Relaxed point defects in SrMg2As2 (P-3m1)

Each is one defect in a periodic cell, named by the atoms that it adds and removes. Nearby atoms may have rearranged, and its site needn't be the most stable one. Unless it was free, the lattice is the bulk crystal's, which may come from another functional.

Si in place of one As atom (As19Mg20SiSr10, charge +1, atomic moments summing to 0.8 μB), relaxed in r2SCAN+rVV10:
50
Lattice="6.6019 -3.8116 7.3853 8.8026 0 -7.3853 4.4013 7.6233 7.3853" pbc="T T T"
Mg 11.01 -1.294 -2.752
Mg 8.769 2.586 -2.698
As 10.978 1.284 -1.998
As 13.218 -2.532 -1.924
As 6.597 1.271 -1.937
Sr 4.4 -0.021 -0.003
Sr 8.808 -0.008 -0.002
Sr 13.165 0.04 -0.038
Sr 11.008 3.824 -0.007
As 6.624 -1.279 1.93
As 11.03 -1.263 1.931
Si 15.451 -1.265 1.939
As 4.414 2.535 1.926
As 8.807 2.542 1.931
As 13.189 2.552 1.925
As 11.019 6.352 1.934
Mg 8.812 -2.551 2.739
Mg 2.253 1.184 2.689
Mg 6.608 1.256 2.739
Mg 11.002 1.28 2.738
Mg 15.374 1.303 2.742
Mg 8.801 5.082 2.743
Mg 13.209 5.078 2.743
Mg 13.174 -2.575 2.768
Mg 6.619 -1.274 4.646
Mg 11.006 -1.256 4.641
Mg 4.41 2.548 4.626
Mg 8.806 2.548 4.638
Mg 17.613 2.54 4.643
Mg 13.198 2.556 4.64
Mg 6.612 6.348 4.635
Mg 11.013 6.338 4.642
As 8.816 -2.54 5.44
As 11.005 1.281 5.441
As 4.404 5.075 5.439
As 8.807 5.083 5.445
As 13.207 5.086 5.448
As 6.6 1.266 5.451
As 15.396 1.295 5.457
Sr 8.864 0.023 7.339
Sr 4.434 7.562 7.348
Sr 13.209 0.018 7.393
Sr 6.609 3.798 7.376
Sr 11.015 3.814 7.383
Sr 15.415 3.824 7.385
As 8.813 2.523 9.322
As 13.216 2.539 9.317
As 6.63 6.298 9.313
Mg 11.009 1.271 10.124
Mg 8.829 5.066 10.13

Si in place of one As atom (As19Mg20SiSr10, atomic moments summing to 0.4 μB), loosely relaxed in r2SCAN+rVV10:
50
Lattice="6.6019 -3.8116 7.3853 8.8026 0 -7.3853 4.4013 7.6233 7.3853" pbc="T T T"
Mg 11.009 -1.271 -2.76
Mg 8.83 2.592 -2.738
As 6.617 1.288 -1.983
As 11 1.276 -1.956
As 13.203 -2.537 -1.947
Sr 4.404 -0.003 -0.001
Sr 8.803 0.003 -0.006
Sr 13.175 0 0
Sr 6.62 3.818 -0.002
Sr 11.009 3.813 0.001
As 6.609 -1.274 1.927
As 10.973 -1.262 1.928
Si 15.414 -1.301 1.925
As 4.455 2.531 1.932
As 8.815 2.536 1.943
As 13.209 2.542 1.939
As 11.002 6.337 1.931
Mg 8.795 -2.547 2.737
Mg 13.175 -2.536 2.678
Mg 2.223 1.273 2.693
Mg 6.625 1.259 2.746
Mg 11.012 1.276 2.739
Mg 8.804 5.077 2.742
Mg 13.209 5.081 2.737
Mg 15.406 1.249 2.752
Mg 6.603 -1.278 4.647
Mg 11.001 -1.267 4.629
Mg 4.416 2.528 4.637
Mg 17.611 2.542 4.639
Mg 13.212 2.551 4.64
Mg 6.603 6.348 4.64
Mg 11.005 6.357 4.624
Mg 8.811 2.539 4.65
As 8.804 -2.541 5.443
As 11.01 1.273 5.448
As 4.403 5.069 5.439
As 8.803 5.086 5.448
As 13.201 5.093 5.443
As 6.611 1.257 5.464
As 15.407 1.301 5.478
Sr 8.858 0 7.385
Sr 6.61 3.799 7.391
Sr 11.011 3.812 7.383
Sr 15.406 3.826 7.387
Sr 4.405 7.583 7.371
As 8.822 2.53 9.318
As 13.215 2.538 9.319
As 6.623 6.33 9.312
Mg 11.016 1.262 10.123
Mg 8.813 5.069 10.122

Si in place of one As atom (As37Mg38SiSr19, charge -1), relaxed in r2SCAN+rVV10:
95
Lattice="11.0032 -3.8116 -7.3853 -2.2006 11.4349 -7.3853 13.2039 0 7.3853" pbc="T T T"
As 11.016 6.338 -12.833
Mg 8.803 5.088 -12.032
Mg 8.804 2.544 -10.133
Mg 6.595 6.367 -10.138
Mg 11.01 6.364 -10.138
Mg 15.404 6.355 -10.13
As 11.002 1.279 -9.339
As 8.801 5.088 -9.328
As 13.207 5.078 -9.323
As 2.196 8.895 -9.323
As 6.593 8.891 -9.31
Sr 11.004 -3.782 -7.36
Sr 8.827 -0.011 -7.361
Sr 13.18 -0.014 -7.361
Sr 6.604 3.815 -7.389
Sr 11.003 3.807 -7.383
Sr 15.401 3.809 -7.384
Sr 4.404 7.626 -7.39
Sr 8.802 7.64 -7.4
Sr 13.2 7.626 -7.39
Sr 17.614 7.63 -7.379
Si 11.005 -1.269 -5.504
As 4.402 2.544 -5.457
As 17.602 2.538 -5.452
As 8.794 2.562 -5.45
As 2.208 6.348 -5.454
As 15.424 -1.274 -5.449
As 13.211 2.56 -5.449
As 19.797 6.341 -5.447
As 6.601 6.362 -5.449
As 11.003 6.354 -5.448
As 15.408 6.362 -5.448
As 4.402 10.169 -5.448
As 8.802 10.165 -5.447
Mg 8.85 -2.508 -4.672
Mg 13.156 -2.511 -4.672
Mg 11.002 1.217 -4.673
Mg 6.605 1.273 -4.649
Mg 15.399 1.266 -4.649
Mg 19.805 1.272 -4.645
Mg 4.405 5.081 -4.645
Mg 8.796 5.088 -4.645
Mg 13.21 5.086 -4.645
Mg 17.607 5.078 -4.646
Mg 2.201 8.889 -4.644
Mg 6.601 8.9 -4.647
Mg 11 8.895 -4.646
Mg 15.4 8.906 -4.645
Mg 6.608 -1.28 -2.753
Mg 11.003 -1.271 -2.823
Mg 15.396 -1.286 -2.752
Mg 8.816 2.54 -2.753
Mg 13.187 2.539 -2.753
Mg 19.811 -1.271 -2.746
Mg 4.402 2.536 -2.749
Mg 17.6 2.534 -2.747
Mg 2.2 6.347 -2.746
Mg 6.598 6.354 -2.744
Mg 11.002 6.356 -2.745
Mg 15.405 6.357 -2.744
Mg 8.802 10.169 -2.745
Mg 13.2 10.169 -2.747
As 2.206 1.268 -1.953
As 13.209 -2.546 -1.924
As 17.61 -2.542 -1.937
As 6.606 1.268 -1.943
As 11 1.277 -1.926
As 15.396 1.265 -1.943
As 19.806 1.271 -1.942
As 4.4 5.077 -1.941
As 8.8 5.087 -1.939
As 13.204 5.086 -1.939
As 17.6 5.077 -1.941
As 6.6 8.896 -1.939
As 11.001 8.898 -1.941
Sr 4.398 0.005 0.002
Sr 8.816 -0.005 -0.014
Sr 13.189 -0.005 -0.014
Sr 17.603 0 -0.003
Sr 6.6 3.808 -0.002
Sr 11.005 3.807 -0.004
Sr 15.401 3.808 -0.005
Sr 8.801 7.63 0.001
Sr 13.204 7.627 0
As 15.397 -1.269 1.932
As 19.787 -1.267 1.936
As 8.808 2.544 1.932
As 13.208 2.543 1.935
As 11.002 6.353 1.931
Mg 6.609 1.278 2.741
Mg 11.006 1.273 2.739
Mg 15.406 1.272 2.74
Mg 13.205 5.084 2.74
Mg 13.206 2.543 4.651
As 11 1.27 5.432
